Relaxed surfaces of HoTiGe (P4/nmm)

Miller indices refer to the conventional cell with roughly a = 4.0 Å, c = 7.6 Å. A slab's termination, or an adsorbate's site, needn't be the most stable one. Unless it was free, the lattice is the bulk crystal's, which may come from another functional.

A (100) slab (6 Ge, 6 Ho and 6 Ti atoms, net moment 3.9 μB), relaxed in RPBE:
18
Lattice="4.0833 0 0 0 7.7176 0 0 0 25.5484" pbc="T T F"
Ge 1.021 1.926 7.74
Ho 1.021 5.137 7.693
Ti 3.063 0.212 7.771
Ge 3.063 5.87 9.638
Ho 3.063 2.709 9.742
Ti 1.021 0.036 9.753
Ho 1.021 5.075 11.737
Ti 3.063 0.007 11.777
Ge 1.021 1.914 11.786
Ho 3.063 2.643 13.811
Ge 3.063 5.804 13.762
Ti 1.021 7.711 13.771
Ho 1.021 5.009 15.806
Ti 3.063 7.681 15.795
Ge 1.021 1.847 15.91
Ge 3.063 5.792 17.809
Ti 1.021 7.505 17.777
Ho 3.063 2.581 17.856

A (100) slab with O added as an adsorbate (12 Ge, 12 Ho, 1 O and 12 Ti atoms, net moment 7.2 μB), relaxed in RPBE with the first 18 atoms held:
37
Lattice="-8.1667 0 0 -4.0833 -7.7176 0 0 0 25.5484" pbc="T T F"
Ho -7.146 -2.581 6.443
Ho -3.063 -2.581 6.443
Ti -9.188 -7.505 6.521
Ti -5.104 -7.505 6.521
Ge -11.229 -5.792 6.49
Ge -7.146 -5.792 6.49
Ge -5.104 -1.847 8.388
Ge -1.021 -1.847 8.388
Ti -11.229 -7.681 8.503
Ti -7.146 -7.681 8.503
Ho -9.188 -5.009 8.492
Ho -5.104 -5.009 8.492
Ti -9.188 -7.711 10.527
Ti -5.104 -7.711 10.527
Ge -11.229 -5.804 10.536
Ge -7.146 -5.804 10.536
Ho -7.146 -2.643 10.487
Ho -3.063 -2.643 10.487
Ge -5.107 -1.907 12.531
Ge -1.018 -1.906 12.531
Ti -7.146 -0.01 12.486
Ti -7.146 -7.716 12.553
Ho -9.169 -5.064 12.561
Ho -5.122 -5.065 12.561
Ge -11.229 -5.893 14.524
Ho -7.146 -2.703 14.613
Ho -3.062 -2.683 14.593
Ti -5.117 -0.014 14.566
Ti -1.008 -0.014 14.566
Ge -7.146 -5.828 14.738
Ti -3.063 -0.181 16.539
Ge -5.116 -1.87 16.584
Ge -1.009 -1.869 16.584
Ho -9.406 -5.202 16.732
Ho -4.885 -5.202 16.732
Ti -7.145 -0.106 16.657
O -11.229 -6.087 17.603
